Relaxed point defects in PbTi2O6 (Pbcn)

Each is one defect in a periodic cell, named by the atoms that it adds and removes. Nearby atoms may have rearranged, and its site needn't be the most stable one. Unless it was free, the lattice is the bulk crystal's, which may come from another functional.

O in place of one Ti atom (O97Pb16Ti31, charge -4), loosely relaxed in r2SCAN:
144
Lattice="0 -11.3411 0 0 -5.6705 10.1296 -14.1066 0 0" pbc="T T T"
O -1.399 -8.991 0.141
O -5.655 -0.51 0.147
O -5.724 -6.174 0.152
O -1.371 -3.37 0.166
O -5.864 -9.144 0.441
O -5.87 -3.477 0.444
O -1.163 -0.716 0.363
O -1.18 -6.322 0.497
O -10.752 -9.229 0.639
O -10.486 -6.363 0.558
O -10.653 -3.522 0.615
O -10.413 -0.706 0.579
Ti -4.631 -10.383 1.102
Pb -0.071 -10.278 1.143
Ti -2.456 -7.528 1.111
Ti -4.625 -4.721 1.125
Ti -2.431 -1.899 1.094
Pb -7.009 -1.712 1.241
Pb -7.069 -7.367 1.262
Pb -14.073 -4.527 1.276
Ti -9.476 -10.419 1.445
Ti -11.601 -7.546 1.421
Ti -9.445 -4.705 1.436
Ti -11.644 -1.85 1.439
O -3.465 -9.176 1.918
O -3.615 -12.058 1.953
O -12.928 -11.97 1.982
O -3.68 -6.361 1.958
O -3.421 -3.555 1.965
O -8.212 -9.125 2.063
O -12.936 -6.341 2.072
O -8.221 -3.465 2.075
O -8.255 -11.852 2.377
O -8.401 -6.153 2.382
O -12.748 -3.313 2.411
O -13.052 -8.964 2.525
O -5.653 -10.822 2.691
O -1.449 -7.941 2.682
O -5.73 -5.136 2.686
O -1.358 -2.348 2.668
O -1.283 -10.702 2.874
O -10.223 -10.788 3.046
O -5.903 -7.85 2.985
O -10.653 -7.668 3.001
O -1.175 -5.017 2.988
O -5.816 -2.201 2.98
O -10.462 -4.929 3.103
O -10.676 -2.144 3.124
O -12.241 -9.841 3.349
Ti -2.448 -9.444 3.614
Pb -0.009 -12.464 3.741
Ti -4.603 -12.296 3.651
Ti -4.68 -6.6 3.653
Ti -2.421 -3.784 3.674
Pb -7.073 -9.661 3.774
Pb -0.011 -6.824 3.787
Pb -7.047 -3.934 3.819
Ti -9.49 -12.239 3.918
Ti -9.506 -6.632 3.941
Ti -11.669 -3.775 3.96
O -13 -10.558 4.265
O -3.4 -13.478 4.486
O -3.639 -10.636 4.495
O -3.548 -7.757 4.506
O -3.654 -4.947 4.488
O -8.191 -13.551 4.602
O -8.257 -7.887 4.603
O -12.93 -5.005 4.591
O -12.723 -13.637 4.916
O -8.402 -5.153 4.898
O -8.348 -10.872 4.954
O -1.495 -8.91 5.09
O -12.859 -7.88 5.064
O -5.67 -11.872 5.216
O -5.737 -6.159 5.229
O -1.353 -3.377 5.238
O -1.212 -12.034 5.464
O -5.877 -9.172 5.496
O -1.221 -6.303 5.514
O -5.85 -3.471 5.542
O -10.448 -12.051 5.64
O -10.446 -6.354 5.637
O -10.674 -3.564 5.639
O -10.674 -9.171 5.906
Ti -2.449 -7.577 6.138
Ti -2.381 -13.211 6.185
Ti -4.616 -10.401 6.168
Ti -4.63 -4.726 6.199
Pb -7.068 -13.028 6.321
Pb -14.038 -10.05 6.338
Pb -7.063 -7.416 6.317
Pb -14.095 -4.581 6.347
Ti -11.673 -7.622 6.386
Ti -11.689 -13.236 6.477
Ti -9.523 -10.395 6.456
Ti -9.466 -4.739 6.455
O -3.421 -14.904 7.03
O -3.642 -12.062 7.027
O -3.422 -9.238 7.012
O -3.652 -6.379 7.019
O -8.23 -14.813 7.127
O -8.205 -9.16 7.148
O -12.836 -12.047 7.215
O -12.876 -6.205 7.179
O -12.724 -14.698 7.44
O -8.365 -6.161 7.429
O -8.39 -11.847 7.483
O -5.695 -10.833 7.738
O -12.714 -8.745 7.685
O -1.376 -8.039 7.723
O -1.343 -13.668 7.754
O -5.678 -5.142 7.774
O -5.89 -13.518 8.05
O -5.85 -7.859 8.037
O -1.189 -5.035 8.067
O -10.661 -13.491 8.2
O -1.287 -10.794 8.196
O -10.46 -10.645 8.204
O -10.416 -4.932 8.192
O -10.594 -7.766 8.277
Ti -2.423 -15.135 8.688
Ti -4.631 -12.28 8.711
Ti -2.402 -9.509 8.713
Ti -4.616 -6.624 8.702
Pb -14.013 -6.914 8.795
Pb -7.067 -15.294 8.854
Pb -14.091 -12.454 8.889
Pb -7.056 -9.652 8.86
Ti -11.675 -15.127 9.003
Ti -9.488 -12.283 8.988
Ti -11.602 -9.393 9.04
Ti -9.43 -6.601 9.005
O -3.435 -13.446 9.538
O -12.904 -16.394 9.637
O -3.615 -16.294 9.56
O -3.692 -10.631 9.578
O -3.432 -7.793 9.574
O -8.257 -13.542 9.687
O -12.906 -10.678 9.689
O -8.187 -7.875 9.661
O -8.336 -16.517 9.992
O -12.783 -13.713 9.998
O -8.4 -10.843 9.997
O -12.737 -8.018 10.084

O in place of one Ti atom (O97Pb16Ti31, charge -6), loosely relaxed in r2SCAN:
144
Lattice="0 -11.3411 0 0 -5.6705 10.1296 -14.1066 0 0" pbc="T T T"
O -1.502 -8.894 0.043
O -5.764 -6.166 0.129
O -1.409 -3.42 0.126
O -5.681 -0.511 0.123
O -5.866 -9.154 0.44
O -1.195 -6.3 0.428
O -5.884 -3.479 0.427
O -1.191 -0.76 0.364
O -10.468 -6.375 0.559
O -10.644 -3.597 0.567
O -10.361 -0.735 0.557
O -10.777 -9.241 0.673
Ti -4.612 -10.399 1.099
Ti -2.438 -7.562 1.077
Ti -4.641 -4.748 1.105
Ti -2.437 -1.907 1.058
Pb -7.014 -1.72 1.229
Pb -14.086 -10.13 1.279
Pb -7.056 -7.396 1.263
Pb -0.005 -4.53 1.282
Ti -9.496 -10.446 1.442
Ti -11.597 -7.538 1.439
Ti -9.437 -4.726 1.428
Ti -11.653 -1.876 1.435
O -3.657 -12.068 1.928
O -3.473 -9.186 1.912
O -3.696 -6.376 1.931
O -12.701 -11.967 1.989
O -12.925 -6.302 2.041
O -3.51 -3.598 1.962
O -8.212 -9.155 2.056
O -8.214 -3.469 2.062
O -8.265 -11.865 2.372
O -8.36 -6.155 2.372
O -12.736 -3.355 2.419
O -1.442 -2.492 2.528
O -5.676 -10.83 2.669
O -1.429 -7.963 2.668
O -5.74 -5.158 2.677
O -12.894 -8.693 2.855
O -10.27 -10.812 3.025
O -1.461 -10.748 3.034
O -5.883 -7.866 2.99
O -10.566 -7.656 2.977
O -1.184 -5.064 2.998
O -5.831 -2.201 2.978
O -10.414 -4.947 3.113
O -10.642 -2.191 3.141
Ti -4.61 -12.282 3.637
Ti -2.448 -9.464 3.623
Ti -4.652 -6.6 3.643
Ti -2.416 -3.779 3.626
O -12.137 -9.559 3.715
Pb -0.028 -12.574 3.755
Pb -7.071 -9.668 3.774
Pb -14.055 -6.865 3.803
Pb -7.045 -3.943 3.81
Ti -9.498 -12.251 3.903
Ti -9.472 -6.619 3.942
Ti -11.642 -3.778 3.973
O -12.967 -10.48 4.339
O -3.363 -13.426 4.448
O -3.725 -10.614 4.504
O -3.496 -7.72 4.527
O -3.663 -4.937 4.473
O -8.197 -13.555 4.597
O -8.243 -7.899 4.596
O -12.894 -5.069 4.597
O -8.37 -10.866 4.937
O -8.353 -5.185 4.914
O -12.623 -13.802 5.023
O -5.706 -11.865 5.199
O -1.461 -8.976 5.203
O -5.717 -6.163 5.217
O -1.333 -3.312 5.203
O -13.04 -7.942 5.308
O -5.894 -9.16 5.495
O -1.22 -6.28 5.494
O -5.844 -3.461 5.52
O -10.458 -12.047 5.622
O -10.463 -6.378 5.62
O -1.268 -11.849 5.686
O -10.584 -3.586 5.655
O -10.674 -9.152 5.92
Ti -2.373 -13.136 6.165
Ti -4.626 -10.395 6.171
Ti -2.424 -7.531 6.154
Ti -4.612 -4.703 6.18
Pb -7.072 -13.028 6.312
Pb -14.021 -10.047 6.271
Pb -7.049 -7.408 6.3
Pb -14.074 -4.548 6.32
Ti -9.53 -10.387 6.449
Ti -11.662 -7.587 6.445
Ti -11.656 -13.247 6.483
Ti -9.434 -4.747 6.484
O -3.439 -14.872 7.004
O -3.695 -12.039 7.026
O -3.448 -9.216 7.012
O -3.644 -6.359 7.022
O -8.202 -14.822 7.129
O -12.868 -11.948 7.113
O -8.226 -9.156 7.14
O -12.868 -6.207 7.194
O -8.365 -6.205 7.425
O -12.748 -14.657 7.476
O -8.402 -11.852 7.469
O -12.8 -8.911 7.625
O -1.366 -13.628 7.743
O -5.747 -10.83 7.72
O -1.387 -7.979 7.738
O -5.685 -5.15 7.746
O -5.916 -13.531 8.038
O -1.136 -10.647 8.049
O -5.857 -7.86 8.024
O -1.174 -4.996 8.038
O -10.646 -13.475 8.18
O -10.471 -10.653 8.194
O -10.371 -4.944 8.172
O -10.706 -7.766 8.262
Ti -2.433 -15.112 8.687
Ti -4.665 -12.276 8.693
Ti -2.414 -9.485 8.677
Ti -4.621 -6.625 8.692
Pb -14.076 -12.45 8.835
Pb -7.071 -9.646 8.846
Pb -14.028 -6.848 8.834
Pb -7.054 -15.314 8.859
Ti -11.695 -15.174 9.03
Ti -9.477 -12.298 8.988
Ti -11.643 -9.46 9.049
Ti -9.46 -6.617 9
O -12.767 -16.475 9.534
O -3.538 -13.432 9.535
O -3.676 -10.635 9.531
O -3.458 -7.832 9.517
O -3.627 -16.31 9.55
O -8.209 -7.889 9.647
O -8.259 -13.561 9.688
O -12.908 -10.723 9.697
O -8.345 -16.534 9.97
O -12.764 -13.701 9.996
O -8.401 -10.85 9.981
O -12.765 -8.064 10.057

O in place of one Ti atom (O97Pb16Ti31, charge -1, atomic moments summing to 0.9 μB), loosely relaxed in r2SCAN:
144
Lattice="0 -11.3411 0 0 -5.6705 10.1296 -14.1066 0 0" pbc="T T T"
O -1.371 -9.035 0.19
O -5.672 -6.173 0.186
O -1.377 -3.373 0.186
O -5.703 -0.503 0.186
O -1.186 -0.706 0.412
O -10.621 -9.139 0.491
O -5.876 -9.141 0.481
O -10.446 -6.304 0.508
O -1.186 -6.319 0.472
O -10.672 -3.511 0.55
O -5.865 -3.469 0.477
O -10.481 -0.681 0.522
Ti -4.631 -10.381 1.148
Ti -4.623 -4.698 1.119
Ti -2.443 -1.906 1.126
Ti -9.425 -10.347 1.237
Pb -0.047 -10.317 1.234
Ti -2.426 -7.558 1.153
Pb -7.073 -7.348 1.265
Pb -14.085 -4.555 1.275
Pb -7.095 -1.66 1.289
Ti -11.568 -7.476 1.372
Ti -9.458 -4.674 1.379
Ti -11.682 -1.857 1.395
O -3.635 -12.056 1.99
O -3.434 -9.21 1.994
O -8.248 -9.14 2.05
O -3.618 -6.383 1.993
O -3.406 -3.549 1.995
O -12.959 -12.011 2.056
O -12.926 -6.375 2.074
O -8.23 -3.417 2.075
O -8.537 -11.783 2.377
O -12.501 -9.182 2.362
O -8.346 -6.079 2.368
O -12.731 -3.346 2.366
O -5.719 -10.841 2.7
O -1.334 -8.018 2.703
O -5.657 -5.15 2.703
O -1.362 -2.334 2.719
O -10.736 -10.584 2.885
O -10.561 -7.61 2.924
O -1.195 -10.678 2.981
O -5.875 -7.847 2.983
O -1.171 -5.028 3.003
O -5.897 -2.169 2.995
O -10.436 -4.893 3.065
O -10.717 -2.08 3.097
O -11.705 -9.769 3.357
Ti -4.615 -12.292 3.682
Ti -2.438 -9.449 3.688
Ti -4.63 -6.622 3.665
Ti -2.425 -3.799 3.69
Pb -0.044 -12.493 3.841
Pb -7.062 -9.608 3.788
Pb -14.105 -6.804 3.817
Pb -7.038 -3.976 3.778
Ti -9.48 -6.589 3.925
Ti -11.678 -3.783 3.939
Ti -9.457 -12.344 3.994
O -3.443 -13.488 4.516
O -3.655 -10.643 4.505
O -3.431 -7.799 4.505
O -3.633 -4.97 4.525
O -8.228 -13.529 4.611
O -8.221 -7.844 4.583
O -12.915 -5.04 4.585
O -12.996 -10.951 4.689
O -8.502 -10.779 4.811
O -12.764 -13.735 4.924
O -8.394 -5.123 4.903
O -12.881 -8.014 4.971
O -5.711 -11.849 5.238
O -5.692 -6.185 5.236
O -1.418 -9.032 5.256
O -1.368 -3.368 5.259
O -5.872 -9.161 5.523
O -1.222 -6.316 5.535
O -5.87 -3.488 5.525
O -10.474 -12.039 5.619
O -1.285 -11.999 5.562
O -10.484 -6.345 5.583
O -10.67 -3.531 5.62
O -10.634 -9.128 5.832
Ti -2.435 -13.233 6.226
Ti -4.633 -10.393 6.221
Ti -2.436 -7.557 6.203
Ti -4.626 -4.735 6.21
Pb -14.051 -10.194 6.282
Ti -11.698 -7.64 6.298
Pb -7.065 -7.389 6.328
Pb -14.086 -4.579 6.337
Ti -11.708 -13.211 6.443
Pb -7.021 -13.07 6.353
Ti -9.512 -10.354 6.425
Ti -9.483 -4.722 6.456
O -3.434 -14.913 7.067
O -8.223 -14.813 7.138
O -3.656 -12.055 7.059
O -8.199 -9.152 7.137
O -3.439 -9.223 7.056
O -3.654 -6.387 7.058
O -12.912 -6.277 7.142
O -12.925 -12.01 7.182
O -12.751 -14.673 7.434
O -8.389 -11.85 7.406
O -8.434 -6.184 7.406
O -12.792 -8.973 7.479
O -1.382 -13.664 7.801
O -5.687 -10.832 7.783
O -1.398 -7.986 7.78
O -5.697 -5.168 7.772
O -1.151 -10.672 8.038
O -5.842 -13.527 8.079
O -10.692 -13.446 8.146
O -5.867 -7.846 8.062
O -1.186 -5.021 8.075
O -10.467 -10.626 8.163
O -10.73 -7.78 8.199
O -10.464 -4.941 8.151
Ti -2.421 -15.14 8.733
Ti -2.386 -9.472 8.717
Ti -4.627 -6.62 8.75
Ti -4.599 -12.272 8.757
Pb -14.052 -6.83 8.814
Pb -7.016 -15.263 8.85
Pb -14.093 -12.473 8.894
Ti -9.458 -12.263 8.93
Pb -7.043 -9.597 8.867
Ti -9.528 -6.645 8.948
Ti -11.692 -15.102 8.974
Ti -11.666 -9.441 8.988
O -3.649 -16.303 9.596
O -3.413 -13.465 9.602
O -3.623 -10.633 9.579
O -3.436 -7.801 9.597
O -12.911 -16.364 9.674
O -8.221 -13.505 9.654
O -12.91 -10.697 9.688
O -8.236 -7.828 9.677
O -8.377 -16.484 9.916
O -8.391 -10.811 9.949
O -12.76 -13.705 10.007
O -12.762 -8.016 9.994

O in place of one Ti atom (O97Pb16Ti31, charge -3, atomic moments summing to 0.9 μB), loosely relaxed in r2SCAN:
144
Lattice="0 -11.3411 0 0 -5.6705 10.1296 -14.1066 0 0" pbc="T T T"
O -1.396 -9.004 0.157
O -5.712 -6.176 0.153
O -1.371 -3.373 0.157
O -5.656 -0.512 0.151
O -5.865 -9.148 0.442
O -5.868 -3.485 0.438
O -1.167 -0.708 0.383
O -1.184 -6.319 0.462
O -10.751 -9.224 0.628
O -10.481 -6.366 0.555
O -10.662 -3.532 0.6
O -10.433 -0.711 0.569
Ti -4.628 -10.383 1.106
Ti -2.44 -7.533 1.112
Ti -4.62 -4.727 1.127
Ti -2.439 -1.901 1.092
Pb -0.064 -10.28 1.176
Pb -7.01 -1.72 1.236
Pb -7.063 -7.373 1.257
Pb -14.086 -4.542 1.275
Ti -9.477 -10.42 1.438
Ti -11.593 -7.546 1.422
Ti -9.442 -4.71 1.428
Ti -11.653 -1.861 1.431
O -3.453 -9.189 1.937
O -3.616 -12.061 1.954
O -12.933 -11.979 2.028
O -3.668 -6.367 1.96
O -3.421 -3.556 1.968
O -8.208 -9.131 2.057
O -12.935 -6.348 2.074
O -8.216 -3.47 2.066
O -8.264 -11.857 2.358
O -8.395 -6.153 2.375
O -12.75 -3.325 2.4
O -13.043 -8.989 2.589
O -5.652 -10.822 2.694
O -1.434 -7.951 2.691
O -5.715 -5.139 2.691
O -1.36 -2.358 2.661
O -1.267 -10.71 2.912
O -10.242 -10.79 3.026
O -5.892 -7.848 2.986
O -10.65 -7.676 3.003
O -1.18 -5.024 2.99
O -5.817 -2.201 2.979
O -10.458 -4.931 3.095
O -10.672 -2.151 3.107
O -12.254 -9.83 3.472
Ti -2.446 -9.45 3.623
Ti -4.609 -12.296 3.653
Ti -4.666 -6.605 3.656
Ti -2.423 -3.789 3.677
Pb -0.031 -12.5 3.757
Pb -7.068 -9.655 3.775
Pb -0.002 -6.818 3.792
Pb -7.047 -3.935 3.818
Ti -9.487 -12.236 3.897
Ti -9.504 -6.634 3.934
Ti -11.664 -3.778 3.95
O -13.016 -10.599 4.343
O -3.383 -13.463 4.492
O -3.635 -10.631 4.5
O -3.503 -7.765 4.504
O -3.647 -4.947 4.497
O -8.191 -13.55 4.595
O -8.25 -7.882 4.598
O -12.924 -5.007 4.596
O -12.723 -13.635 4.903
O -8.352 -10.868 4.938
O -8.403 -5.154 4.898
O -1.463 -8.956 5.145
O -12.9 -7.899 5.096
O -5.665 -11.871 5.223
O -5.719 -6.166 5.232
O -1.338 -3.356 5.234
O -1.173 -11.998 5.495
O -5.873 -9.168 5.497
O -1.221 -6.299 5.516
O -5.849 -3.474 5.539
O -10.448 -12.048 5.628
O -10.463 -6.352 5.621
O -10.683 -3.55 5.636
O -10.663 -9.159 5.89
Ti -2.379 -13.201 6.191
Ti -4.621 -10.395 6.171
Ti -2.45 -7.557 6.153
Ti -4.627 -4.716 6.202
Pb -7.069 -13.031 6.315
Pb -14.054 -10.05 6.332
Pb -7.063 -7.409 6.316
Ti -9.517 -10.386 6.443
Ti -11.667 -7.618 6.38
Pb -14.089 -4.575 6.351
Ti -11.681 -13.219 6.463
Ti -9.473 -4.734 6.452
O -3.412 -14.891 7.029
O -3.63 -12.057 7.031
O -3.43 -9.226 7.025
O -3.646 -6.373 7.027
O -8.235 -14.817 7.126
O -12.863 -11.981 7.147
O -8.205 -9.156 7.142
O -12.871 -6.212 7.194
O -12.741 -14.661 7.444
O -8.394 -6.172 7.419
O -8.392 -11.847 7.473
O -12.754 -8.83 7.626
O -5.688 -10.834 7.744
O -1.379 -8.019 7.73
O -1.347 -13.654 7.763
O -5.682 -5.143 7.772
O -5.889 -13.52 8.047
O -5.857 -7.85 8.039
O -1.218 -10.735 8.109
O -1.187 -5.023 8.068
O -10.682 -13.467 8.186
O -10.459 -10.638 8.196
O -10.433 -4.927 8.183
O -10.658 -7.764 8.262
Ti -2.422 -15.129 8.699
Ti -4.631 -12.288 8.71
Ti -2.412 -9.493 8.71
Ti -4.621 -6.619 8.705
Pb -7.056 -9.649 8.849
Pb -14.031 -6.889 8.806
Pb -7.072 -15.296 8.857
Pb -14.071 -12.449 8.863
Ti -11.681 -15.122 9.005
Ti -9.48 -12.281 8.983
Ti -11.611 -9.418 9.037
Ti -9.452 -6.614 8.998
O -3.435 -13.452 9.549
O -3.619 -16.294 9.56
O -3.662 -10.634 9.571
O -3.428 -7.8 9.564
O -12.907 -16.385 9.657
O -8.256 -13.541 9.681
O -12.902 -10.691 9.69
O -8.204 -7.878 9.654
O -8.356 -16.525 9.97
O -12.786 -13.707 10.005
O -8.401 -10.842 9.987
O -12.746 -8.02 10.059

O in place of one Ti atom (O97Pb16Ti31, charge -5, atomic moments summing to 0.9 μB), loosely relaxed in r2SCAN:
144
Lattice="0 -11.3411 0 0 -5.6705 10.1296 -14.1066 0 0" pbc="T T T"
O -1.462 -8.949 0.102
O -5.75 -6.178 0.134
O -1.396 -3.399 0.123
O -5.672 -0.515 0.133
O -5.863 -9.153 0.443
O -1.193 -6.304 0.433
O -5.887 -3.484 0.425
O -1.173 -0.729 0.38
O -10.477 -6.375 0.561
O -10.653 -3.578 0.568
O -10.376 -0.729 0.552
O -10.77 -9.236 0.661
Ti -4.612 -10.393 1.104
Ti -2.44 -7.543 1.091
Ti -4.647 -4.746 1.109
Ti -2.443 -1.907 1.066
Pb -0.006 -10.195 1.234
Pb -7.014 -1.725 1.231
Pb -7.058 -7.393 1.266
Pb -0.002 -4.523 1.281
Ti -9.489 -10.443 1.438
Ti -11.598 -7.542 1.431
Ti -9.445 -4.718 1.429
Ti -11.668 -1.849 1.429
O -3.64 -12.059 1.938
O -3.474 -9.18 1.927
O -3.689 -6.375 1.94
O -12.736 -11.907 1.953
O -3.514 -3.589 1.957
O -8.213 -9.15 2.057
O -12.932 -6.317 2.058
O -8.217 -3.473 2.065
O -8.267 -11.867 2.365
O -8.384 -6.166 2.368
O -12.745 -3.327 2.414
O -1.457 -2.484 2.532
O -5.669 -10.829 2.677
O -1.434 -7.941 2.68
O -5.744 -5.163 2.679
O -12.967 -8.829 2.772
O -10.263 -10.806 3.022
O -1.372 -10.682 2.96
O -5.886 -7.863 2.993
O -10.623 -7.66 3.001
O -1.185 -5.05 2.994
O -5.826 -2.202 2.977
O -10.423 -4.941 3.11
O -10.663 -2.171 3.131
Ti -4.611 -12.286 3.64
Ti -2.444 -9.451 3.621
Ti -2.426 -3.773 3.632
O -12.175 -9.629 3.674
Ti -4.657 -6.602 3.65
Pb -0.025 -12.59 3.766
Pb -7.069 -9.665 3.773
Pb -14.077 -6.841 3.795
Pb -7.047 -3.941 3.813
Ti -9.494 -12.246 3.899
Ti -9.487 -6.625 3.936
Ti -11.642 -3.769 3.974
O -12.956 -10.523 4.383
O -3.365 -13.432 4.46
O -3.685 -10.62 4.498
O -3.486 -7.736 4.516
O -3.665 -4.94 4.477
O -8.192 -13.554 4.596
O -8.248 -7.896 4.594
O -12.901 -5.053 4.592
O -8.365 -10.867 4.935
O -8.361 -5.186 4.912
O -12.621 -13.797 5.032
O -5.69 -11.867 5.206
O -1.447 -8.976 5.195
O -13.006 -7.916 5.232
O -5.713 -6.17 5.224
O -1.332 -3.314 5.21
O -5.885 -9.166 5.496
O -1.221 -6.278 5.5
O -5.844 -3.465 5.526
O -10.449 -12.05 5.624
O -10.463 -6.374 5.622
O -1.268 -11.851 5.68
O -10.583 -3.582 5.65
O -10.67 -9.156 5.9
Ti -2.367 -13.144 6.174
Ti -4.619 -10.399 6.17
Ti -2.428 -7.529 6.153
Ti -4.61 -4.705 6.187
Pb -7.068 -13.031 6.315
Pb -14.042 -10.058 6.286
Pb -7.055 -7.412 6.301
Pb -14.068 -4.551 6.325
Ti -9.529 -10.389 6.444
Ti -11.663 -7.6 6.416
Ti -11.652 -13.242 6.486
Ti -9.436 -4.749 6.479
O -3.431 -14.882 7.022
O -3.684 -12.046 7.034
O -3.44 -9.22 7.012
O -3.643 -6.364 7.023
O -8.205 -14.824 7.133
O -12.867 -11.943 7.114
O -8.221 -9.159 7.137
O -12.863 -6.211 7.201
O -8.372 -6.203 7.426
O -12.741 -14.655 7.478
O -8.398 -11.854 7.471
O -12.797 -8.91 7.596
O -5.726 -10.833 7.73
O -1.384 -7.987 7.73
O -1.359 -13.634 7.76
O -5.683 -5.152 7.753
O -5.905 -13.532 8.042
O -5.859 -7.859 8.027
O -1.177 -4.999 8.041
O -1.139 -10.653 8.058
O -10.657 -13.477 8.198
O -10.468 -10.649 8.193
O -10.396 -4.941 8.179
O -10.702 -7.768 8.251
Ti -2.426 -15.119 8.693
Ti -4.653 -12.285 8.698
Ti -2.421 -9.485 8.684
Ti -4.626 -6.624 8.695
Pb -14.068 -12.442 8.841
Pb -7.071 -9.652 8.842
Pb -14.038 -6.856 8.819
Pb -7.054 -15.312 8.863
Ti -11.684 -15.156 9.026
Ti -9.471 -12.293 8.991
Ti -11.633 -9.447 9.041
Ti -9.459 -6.623 8.998
O -3.488 -13.439 9.54
O -3.667 -10.638 9.541
O -3.448 -7.827 9.518
O -12.842 -16.427 9.578
O -3.623 -16.306 9.555
O -8.211 -7.892 9.648
O -8.257 -13.557 9.688
O -12.905 -10.708 9.702
O -8.347 -16.536 9.965
O -12.777 -13.701 10.007
O -8.403 -10.85 9.985
O -12.759 -8.044 10.044

O in place of one Ti atom (O97Pb16Ti31, charge -7, atomic moments summing to 0.9 μB), loosely relaxed in r2SCAN:
144
Lattice="0 -11.3411 0 0 -5.6705 10.1296 -14.1066 0 0" pbc="T T T"
O -1.502 -8.907 0.06
O -5.77 -6.169 0.142
O -1.41 -3.417 0.14
O -5.674 -0.51 0.125
O -5.861 -9.149 0.446
O -5.883 -3.473 0.438
O -1.183 -0.767 0.365
O -10.467 -6.351 0.547
O -1.192 -6.311 0.463
O -10.641 -3.584 0.575
O -10.349 -0.731 0.568
O -10.771 -9.237 0.684
Ti -4.615 -10.4 1.099
Ti -2.451 -7.556 1.073
Ti -4.647 -4.744 1.106
Ti -2.436 -1.906 1.064
Pb -7.013 -1.71 1.242
Pb -14.103 -10.149 1.279
Pb -7.073 -7.397 1.268
Pb -14.081 -4.513 1.261
Ti -9.495 -10.448 1.445
Ti -11.597 -7.521 1.416
Ti -9.442 -4.714 1.433
Ti -11.642 -1.87 1.449
O -3.65 -12.06 1.939
O -3.479 -9.177 1.907
O -3.701 -6.372 1.935
O -12.709 -11.97 1.981
O -12.928 -6.276 2.033
O -3.502 -3.594 1.956
O -8.218 -9.152 2.068
O -8.217 -3.458 2.068
O -8.264 -11.86 2.386
O -8.361 -6.145 2.376
O -12.743 -3.338 2.433
O -1.446 -2.453 2.563
O -5.677 -10.825 2.67
O -12.859 -8.637 2.725
O -1.428 -7.956 2.658
O -5.743 -5.145 2.68
O -10.269 -10.824 3.028
O -1.451 -10.727 3.048
O -5.892 -7.867 2.991
O -10.555 -7.627 2.95
O -1.186 -5.037 2.979
O -5.829 -2.197 2.981
O -10.416 -4.938 3.118
O -10.646 -2.186 3.157
O -12.067 -9.496 3.547
Ti -4.608 -12.278 3.644
Ti -2.468 -9.447 3.626
Ti -4.665 -6.593 3.641
Ti -2.428 -3.771 3.627
Pb -0.034 -12.554 3.782
Pb -7.076 -9.67 3.783
Pb -14.093 -6.82 3.771
Pb -7.048 -3.93 3.811
Ti -9.5 -12.254 3.92
Ti -9.475 -6.607 3.95
Ti -11.656 -3.772 3.983
O -12.839 -10.414 4.138
O -3.406 -13.459 4.447
O -3.736 -10.615 4.507
O -3.541 -7.715 4.53
O -3.665 -4.942 4.473
O -8.199 -13.552 4.604
O -8.246 -7.895 4.597
O -12.916 -5.05 4.588
O -8.383 -10.86 4.941
O -8.353 -5.176 4.913
O -12.627 -13.802 5.03
O -1.481 -8.901 5.138
O -5.719 -11.862 5.2
O -12.929 -7.855 5.17
O -5.731 -6.162 5.218
O -1.341 -3.33 5.199
O -5.897 -9.164 5.503
O -1.222 -6.274 5.496
O -5.844 -3.465 5.53
O -10.467 -12.055 5.629
O -10.436 -6.377 5.641
O -1.38 -11.915 5.65
O -10.58 -3.601 5.656
O -10.695 -9.171 5.906
Ti -2.41 -7.562 6.145
Ti -2.417 -13.185 6.183
Ti -4.629 -10.407 6.181
Pb -13.976 -10.089 6.229
Ti -4.619 -4.726 6.186
Pb -7.072 -13.036 6.321
Pb -7.055 -7.419 6.306
Pb -14.082 -4.558 6.331
Ti -11.686 -7.601 6.429
Ti -11.642 -13.285 6.51
Ti -9.54 -10.392 6.451
Ti -9.433 -4.761 6.487
O -3.454 -14.908 7.028
O -3.734 -12.052 7.033
O -3.435 -9.238 7.002
O -3.649 -6.371 7.019
O -8.2 -14.823 7.13
O -8.238 -9.156 7.141
O -12.853 -12.073 7.177
O -12.888 -6.215 7.179
O -8.337 -6.192 7.437
O -12.718 -14.722 7.475
O -8.403 -11.856 7.466
O -1.366 -13.664 7.746
O -5.758 -10.825 7.731
O -12.748 -8.801 7.664
O -1.376 -8.011 7.737
O -5.685 -5.153 7.758
O -5.851 -7.869 8.028
O -5.921 -13.53 8.054
O -1.217 -10.739 8.126
O -1.173 -5.018 8.057
O -10.623 -13.503 8.199
O -10.48 -10.659 8.188
O -10.362 -4.949 8.184
O -10.634 -7.764 8.28
Ti -2.422 -15.127 8.691
Ti -4.67 -12.268 8.706
Ti -2.398 -9.519 8.674
Ti -4.608 -6.63 8.69
Pb -14.011 -6.876 8.829
Pb -7.054 -15.308 8.862
Pb -14.092 -12.465 8.861
Pb -7.081 -9.635 8.853
Ti -11.697 -15.193 9.041
Ti -9.477 -12.291 8.984
Ti -11.637 -9.427 9.033
Ti -9.445 -6.604 9.005
O -3.531 -13.431 9.531
O -3.699 -10.637 9.545
O -3.46 -7.826 9.532
O -12.768 -16.493 9.557
O -3.621 -16.318 9.561
O -8.26 -13.555 9.692
O -12.915 -10.704 9.672
O -8.187 -7.879 9.656
O -8.331 -16.521 9.989
O -12.774 -13.722 9.998
O -8.403 -10.841 9.981
O -12.765 -8.066 10.088
